Relaxed structures from a DFT study of SiH3 adsorbed on Si-terminated tetragonal MoSi2(112)

They can include metastable forms and reference structures, such as a clean host or a free molecule. Learned potentials proposed many of the starting structures, and made any amorphous part.

A slab (H3Mo24Si61), relaxed in rev-vdW-DF2 with the first 48 atoms held:
88
Lattice="12.8556 0 0 -3.222 9.6417 0 0 0 25" pbc="T T F"
Si 3.178 3.18 6
Si 9.606 3.18 6
Si -0.039 6.394 6
Si 6.389 6.394 6
Si 3.172 9.608 6
Si 9.6 9.608 6
Si 5.609 2.397 6.673
Si 12.036 2.397 6.673
Si 2.392 5.611 6.673
Si 8.82 5.611 6.673
Si -0.825 8.825 6.673
Si 5.603 8.825 6.673
Mo 1.581 1.583 7.321
Mo 8.009 1.583 7.321
Mo 4.793 4.797 7.321
Mo 11.22 4.797 7.321
Mo 1.576 8.011 7.321
Mo 8.004 8.011 7.321
Si 3.982 0.769 7.968
Si 10.41 0.769 7.968
Si 0.765 3.983 7.968
Si 7.193 3.983 7.968
Si 3.977 7.197 7.968
Si 10.404 7.197 7.968
Si 3.196 3.199 8.641
Si 9.624 3.199 8.641
Si -0.02 6.413 8.641
Si 6.407 6.413 8.641
Si 3.191 9.627 8.641
Si 9.619 9.627 8.641
Mo 5.597 2.385 9.289
Mo 12.024 2.385 9.289
Mo 2.38 5.599 9.289
Mo 8.808 5.599 9.289
Mo -0.836 8.813 9.289
Mo 5.591 8.813 9.289
Si 1.57 1.571 9.937
Si 7.997 1.571 9.937
Si 4.781 4.785 9.937
Si 11.209 4.785 9.937
Si 1.564 7.999 9.937
Si 7.992 7.999 9.937
Si 4 0.787 10.609
Si 10.428 0.787 10.609
Si 0.784 4.001 10.609
Si 7.212 4.001 10.609
Si 3.995 7.215 10.609
Si 10.423 7.215 10.609
Mo 3.19 3.19 11.263
Mo 9.626 3.187 11.255
Mo -0.026 6.404 11.261
Mo 6.397 6.41 11.259
Mo 3.185 9.62 11.263
Mo 9.61 9.617 11.263
Si 12.033 2.405 11.847
Si 2.394 5.617 11.847
Si 8.825 5.615 11.844
Si -0.828 8.831 11.848
Si 5.599 8.834 11.846
Si 5.613 2.399 11.867
Si 1.59 1.57 12.729
Si 4.811 4.776 12.741
Si 11.229 4.785 12.733
Si 1.586 7.997 12.727
Si 8.011 7.995 12.723
Si 8.007 1.586 12.753
Mo 7.235 4.014 13.141
Mo 4.016 0.801 13.162
Mo 10.446 0.805 13.169
Mo 0.81 4.02 13.167
Mo -2.411 7.234 13.173
Mo 4.018 7.238 13.176
Si 3.237 3.136 13.86
Si 9.641 3.152 13.857
Si 6.428 6.347 13.862
Si 0.001 6.361 13.858
Si 3.19 9.597 13.852
Si 9.637 9.572 13.861
Si -0.604 2.297 14.316
Si 2.608 5.509 14.316
Si 8.976 5.528 14.309
Si -0.601 8.731 14.317
Si 5.815 8.723 14.314
Si 5.82 2.292 14.462
Si 5.827 2.475 16.807
H 5.242 3.8 17.185
H 7.244 2.427 17.288
H 5.044 1.384 17.466

A slab (H3Mo24Si61), relaxed in rev-vdW-DF2 with the first 48 atoms held:
88
Lattice="12.8556 0 0 -3.222 9.6417 0 0 0 25" pbc="T T F"
Si 3.178 3.18 6
Si 9.606 3.18 6
Si -0.039 6.394 6
Si 6.389 6.394 6
Si 3.172 9.608 6
Si 9.6 9.608 6
Si 5.609 2.397 6.673
Si 12.036 2.397 6.673
Si 2.392 5.611 6.673
Si 8.82 5.611 6.673
Si -0.825 8.825 6.673
Si 5.603 8.825 6.673
Mo 1.581 1.583 7.321
Mo 8.009 1.583 7.321
Mo 4.793 4.797 7.321
Mo 11.22 4.797 7.321
Mo 1.576 8.011 7.321
Mo 8.004 8.011 7.321
Si 3.982 0.769 7.968
Si 10.41 0.769 7.968
Si 0.765 3.983 7.968
Si 7.193 3.983 7.968
Si 3.977 7.197 7.968
Si 10.404 7.197 7.968
Si 3.196 3.199 8.641
Si 9.624 3.199 8.641
Si -0.02 6.413 8.641
Si 6.407 6.413 8.641
Si 3.191 9.627 8.641
Si 9.619 9.627 8.641
Mo 5.597 2.385 9.289
Mo 12.024 2.385 9.289
Mo 2.38 5.599 9.289
Mo 8.808 5.599 9.289
Mo -0.836 8.813 9.289
Mo 5.591 8.813 9.289
Si 1.57 1.571 9.937
Si 7.997 1.571 9.937
Si 4.781 4.785 9.937
Si 11.209 4.785 9.937
Si 1.564 7.999 9.937
Si 7.992 7.999 9.937
Si 4 0.787 10.609
Si 10.428 0.787 10.609
Si 0.784 4.001 10.609
Si 7.212 4.001 10.609
Si 3.995 7.215 10.609
Si 10.423 7.215 10.609
Mo 3.19 3.192 11.264
Mo 9.615 3.19 11.263
Mo -0.027 6.404 11.263
Mo 6.409 6.401 11.255
Mo 3.18 9.623 11.259
Mo 9.613 9.618 11.261
Si 5.604 2.406 11.847
Si 12.033 2.403 11.848
Si 8.816 5.619 11.847
Si -0.823 8.831 11.847
Si 5.609 8.829 11.844
Si 2.397 5.613 11.867
Si 1.592 1.569 12.728
Si 8.016 1.568 12.723
Si 11.229 4.784 12.729
Si 1.595 7.99 12.741
Si 8.012 7.998 12.733
Si 4.79 4.8 12.753
Mo 4.019 7.228 13.141
Mo 4.023 0.811 13.176
Mo 10.45 0.807 13.173
Mo 0.8 4.015 13.162
Mo 7.23 4.019 13.169
Mo -2.406 7.234 13.167
Si 9.643 3.145 13.861
Si 3.195 3.17 13.853
Si 0.02 6.35 13.86
Si 6.425 6.366 13.857
Si 3.212 9.561 13.862
Si 9.64 9.575 13.858
Si -0.596 2.304 14.317
Si 5.82 2.295 14.314
Si 9.035 5.511 14.316
Si -0.609 8.724 14.316
Si 5.759 8.742 14.309
Si 2.602 5.508 14.462
Si 2.602 5.703 16.806
H 2.016 7.031 17.172
H 4.016 5.656 17.293
H 1.814 4.618 17.468

A slab (H3Mo24Si61), relaxed in rev-vdW-DF2 with the first 48 atoms held:
88
Lattice="12.8556 0 0 -3.222 9.6417 0 0 0 25" pbc="T T F"
Si 3.178 3.18 6
Si 9.606 3.18 6
Si -0.039 6.394 6
Si 6.389 6.394 6
Si 3.172 9.608 6
Si 9.6 9.608 6
Si 5.609 2.397 6.673
Si 12.036 2.397 6.673
Si 2.392 5.611 6.673
Si 8.82 5.611 6.673
Si -0.825 8.825 6.673
Si 5.603 8.825 6.673
Mo 1.581 1.583 7.321
Mo 8.009 1.583 7.321
Mo 4.793 4.797 7.321
Mo 11.22 4.797 7.321
Mo 1.576 8.011 7.321
Mo 8.004 8.011 7.321
Si 3.982 0.769 7.968
Si 10.41 0.769 7.968
Si 0.765 3.983 7.968
Si 7.193 3.983 7.968
Si 3.977 7.197 7.968
Si 10.404 7.197 7.968
Si 3.196 3.199 8.641
Si 9.624 3.199 8.641
Si -0.02 6.413 8.641
Si 6.407 6.413 8.641
Si 3.191 9.627 8.641
Si 9.619 9.627 8.641
Mo 5.597 2.385 9.289
Mo 12.024 2.385 9.289
Mo 2.38 5.599 9.289
Mo 8.808 5.599 9.289
Mo -0.836 8.813 9.289
Mo 5.591 8.813 9.289
Si 1.57 1.571 9.937
Si 7.997 1.571 9.937
Si 4.781 4.785 9.937
Si 11.209 4.785 9.937
Si 1.564 7.999 9.937
Si 7.992 7.999 9.937
Si 4 0.787 10.609
Si 10.428 0.787 10.609
Si 0.784 4.001 10.609
Si 7.212 4.001 10.609
Si 3.995 7.215 10.609
Si 10.423 7.215 10.609
Mo 3.188 3.188 11.264
Mo 9.606 3.191 11.288
Mo -0.032 6.399 11.261
Mo 6.404 6.387 11.267
Mo 3.188 9.625 11.282
Mo 9.611 9.613 11.267
Si 5.593 2.419 11.821
Si -0.825 8.832 11.848
Si 12.036 2.396 11.86
Si 2.394 5.612 11.856
Si 8.81 5.632 11.862
Si 5.615 8.814 11.864
Si 1.593 1.566 12.728
Si 8.033 1.556 12.69
Si -1.591 4.783 12.679
Si 4.786 4.773 12.738
Si 1.578 7.984 12.716
Si 8.029 7.994 12.743
Mo 4.017 0.805 13.166
Mo 10.454 0.804 13.177
Mo 0.81 4.026 13.173
Mo 7.225 4.026 13.245
Mo 4.024 7.226 13.171
Mo -2.386 7.251 13.171
Si 6.43 6.394 13.829
Si 3.223 3.143 13.87
Si 9.639 3.093 13.886
Si 0.019 6.363 13.864
Si 3.209 9.507 13.871
Si 9.649 9.564 13.869
Si 5.898 2.128 14.289
Si -0.532 2.261 14.34
Si 9.274 5.421 14.319
Si -0.571 8.721 14.324
Si 2.61 5.513 14.351
Si 5.843 8.72 14.373
Si 6.712 3.961 15.695
H 5.922 2.42 15.939
H 5.563 4.671 16.346
H 7.725 3.666 16.763

A slab (H3Mo24Si61), relaxed in rev-vdW-DF2 with the first 48 atoms held:
88
Lattice="12.8556 0 0 -3.222 9.6417 0 0 0 25" pbc="T T F"
Si 3.178 3.18 6
Si 9.606 3.18 6
Si -0.039 6.394 6
Si 6.389 6.394 6
Si 3.172 9.608 6
Si 9.6 9.608 6
Si 5.609 2.397 6.673
Si 12.036 2.397 6.673
Si 2.392 5.611 6.673
Si 8.82 5.611 6.673
Si -0.825 8.825 6.673
Si 5.603 8.825 6.673
Mo 1.581 1.583 7.321
Mo 8.009 1.583 7.321
Mo 4.793 4.797 7.321
Mo 11.22 4.797 7.321
Mo 1.576 8.011 7.321
Mo 8.004 8.011 7.321
Si 3.982 0.769 7.968
Si 10.41 0.769 7.968
Si 0.765 3.983 7.968
Si 7.193 3.983 7.968
Si 3.977 7.197 7.968
Si 10.404 7.197 7.968
Si 3.196 3.199 8.641
Si 9.624 3.199 8.641
Si -0.02 6.413 8.641
Si 6.407 6.413 8.641
Si 3.191 9.627 8.641
Si 9.619 9.627 8.641
Mo 5.597 2.385 9.289
Mo 12.024 2.385 9.289
Mo 2.38 5.599 9.289
Mo 8.808 5.599 9.289
Mo -0.836 8.813 9.289
Mo 5.591 8.813 9.289
Si 1.57 1.571 9.937
Si 7.997 1.571 9.937
Si 4.781 4.785 9.937
Si 11.209 4.785 9.937
Si 1.564 7.999 9.937
Si 7.992 7.999 9.937
Si 4 0.787 10.609
Si 10.428 0.787 10.609
Si 0.784 4.001 10.609
Si 7.212 4.001 10.609
Si 3.995 7.215 10.609
Si 10.423 7.215 10.609
Mo 3.188 3.188 11.265
Mo 9.606 3.191 11.287
Mo -0.032 6.4 11.262
Mo 6.404 6.388 11.267
Mo 3.188 9.625 11.281
Mo 9.611 9.613 11.266
Si 5.593 2.418 11.821
Si -0.826 8.831 11.848
Si 12.035 2.396 11.859
Si 2.394 5.613 11.855
Si 8.811 5.631 11.865
Si 5.615 8.815 11.863
Si 1.593 1.565 12.728
Si 8.033 1.556 12.693
Si -1.594 4.783 12.683
Si 4.788 4.773 12.738
Si 1.579 7.984 12.716
Si 8.028 7.994 12.742
Mo 4.018 0.805 13.166
Mo 10.454 0.804 13.177
Mo 0.81 4.026 13.174
Mo 7.225 4.026 13.246
Mo 4.025 7.226 13.171
Mo -2.387 7.25 13.171
Si 6.431 6.393 13.829
Si 3.223 3.142 13.87
Si 9.64 3.094 13.886
Si 0.017 6.362 13.864
Si 3.211 9.51 13.869
Si 9.649 9.565 13.869
Si 5.894 2.132 14.291
Si -0.533 2.262 14.339
Si 9.27 5.423 14.327
Si 2.615 5.511 14.349
Si -0.57 8.719 14.323
Si 5.845 8.72 14.371
Si 6.738 3.949 15.701
H 5.929 2.416 15.942
H 5.609 4.67 16.374
H 7.761 3.63 16.752
